Relaxed surfaces of Zr4GaC2 (Cmcm)

Miller indices refer to the conventional cell with roughly a = 3.4 Å, b = 11.3 Å, c = 11.9 Å. A slab's termination, or an adsorbate's site, needn't be the most stable one. Unless it was free, the lattice is the bulk crystal's, which may come from another functional.

A (001) slab with GaZr beyond the crystal's formula (C4Ga3Zr9), relaxed in r2SCAN:
16
Lattice="3.4245 0 0 1.7122 5.6777 0 0 0 26.8756" pbc="T T F"
Ga 1.712 4.401 7.474
Zr 1.712 0.912 7.669
Zr 3.424 3.003 9.185
C 1.712 1.526 9.78
Zr 3.424 0.003 10.498
C 3.424 4.119 11.186
Zr 1.712 2.696 11.728
Ga 3.424 1.244 13.438
Zr 3.424 4.798 13.438
Zr 1.712 2.696 15.148
C 3.424 4.119 15.69
Zr 3.424 0.003 16.378
C 1.712 1.526 17.096
Zr 3.424 3.003 17.691
Zr 1.712 0.912 19.206
Ga 1.712 4.401 19.401

A (001) slab with Ga3Zr4 beyond the crystal's formula (C10Ga8Zr24), relaxed in r2SCAN:
42
Lattice="5.9302 0 0 -1.9775 6.5572 0 0 0 32.8134" pbc="T T F"
Ga 3.093 6.37 7.687
Zr -0.693 4.752 7.853
Ga 0.295 2.015 8.402
Zr 2.077 4.256 9.118
Zr 3.041 0.888 9.154
C 0.07 5.391 9.728
Zr 4.886 3.352 10.615
Zr 3.957 6.469 10.572
C 4.009 1.196 11.165
C 2.98 4.484 11.206
Zr 2.126 2.423 11.718
Zr 1.109 5.695 11.711
Ga 1.201 0.367 13.432
Zr 4.596 1.397 13.414
Ga 0.224 3.639 13.439
Zr 3.616 4.657 13.45
Zr 2.093 2.415 15.132
Zr 1.099 5.699 15.141
C 3.957 1.194 15.692
C 2.961 4.469 15.696
Zr 5.927 0.003 16.403
Zr -0.986 3.276 16.41
C 0.985 2.084 17.122
C 0.003 5.367 17.118
Zr 2.849 0.864 17.681
Zr 1.865 4.137 17.672
Zr 0.346 1.882 19.4
Ga 3.741 2.912 19.381
Zr -0.652 5.179 19.363
Ga 2.74 6.197 19.374
Zr 2.816 0.856 21.096
Zr 1.855 4.141 21.102
C 0.932 2.082 21.648
C -0.016 5.352 21.608
Zr -0.993 3.367 22.241
Zr -1.922 6.483 22.199
C 2.894 4.445 23.085
Zr 1.9 2.39 23.659
Zr 0.887 5.58 23.696
Ga 4.646 1.264 24.411
Zr 3.657 5.084 24.961
Ga -0.129 3.466 25.127

A (001) slab with Zr2 beyond the crystal's formula (C8Ga4Zr18), relaxed in r2SCAN:
30
Lattice="3.4245 0 0 0 11.3553 0 0 0 26.8756" pbc="T T F"
Ga 0 1.194 7.57
Zr 1.712 10.432 7.61
Zr 0 5.121 7.929
Zr 1.712 2.737 9.137
Zr 0 8.254 9.185
C 1.712 9.727 9.693
C 0 4.167 9.814
Zr 0 11.34 10.449
Zr 1.712 5.663 10.614
C 1.712 1.53 11.131
C 0 7.247 11.232
Zr 0 2.955 11.709
Zr 1.712 8.66 11.724
Zr 1.712 0.873 13.412
Ga 1.712 4.415 13.443
Ga 0 10.093 13.433
Zr 0 6.55 13.463
Zr 0 2.982 15.151
Zr 1.712 8.633 15.167
C 1.712 1.57 15.644
C 0 7.208 15.744
Zr 0 11.341 16.261
Zr 1.712 5.662 16.427
C 1.712 9.845 17.062
C 0 4.049 17.183
Zr 1.712 2.576 17.691
Zr 0 8.415 17.738
Zr 1.712 10.798 18.947
Zr 0 4.754 19.266
Ga 1.712 6.871 19.305
